Relaxed crystal structures

Sc9Al3O2 (P-3m1), relaxed in PBEsol:
{"group": "P-3m1", "cell": {"a": 6.165, "c": 7.558}, "sites": [["Sc", "3e", 0.5, 0, 0], ["Sc", "6i", 0.1677, 0.8323, 0.3319], ["Al", "1a", 0, 0, 0], ["Al", "2d", "1/3", "2/3", 0.6659], ["O", "2d", "1/3", "2/3", 0.1621]]}

La2Sc2O (P4/mmm), relaxed in r2SCAN:
{"group": "P4/mmm", "cell": {"a": 5.368, "c": 4.193}, "sites": [["La", "2e", 0, 0.5, 0.5], ["Sc", "1a", 0, 0, 0], ["Sc", "1c", 0.5, 0.5, 0], ["O", "1b", 0, 0, 0.5]]}

La2Sc2O (P-3m1), relaxed in r2SCAN:
{"group": "P-3m1", "cell": {"a": 3.351, "c": 11.889}, "sites": [["Sc", "2d", "1/3", "2/3", 0.1007], ["La", "2d", "1/3", "2/3", 0.6415], ["O", "1a", 0, 0, 0]]}
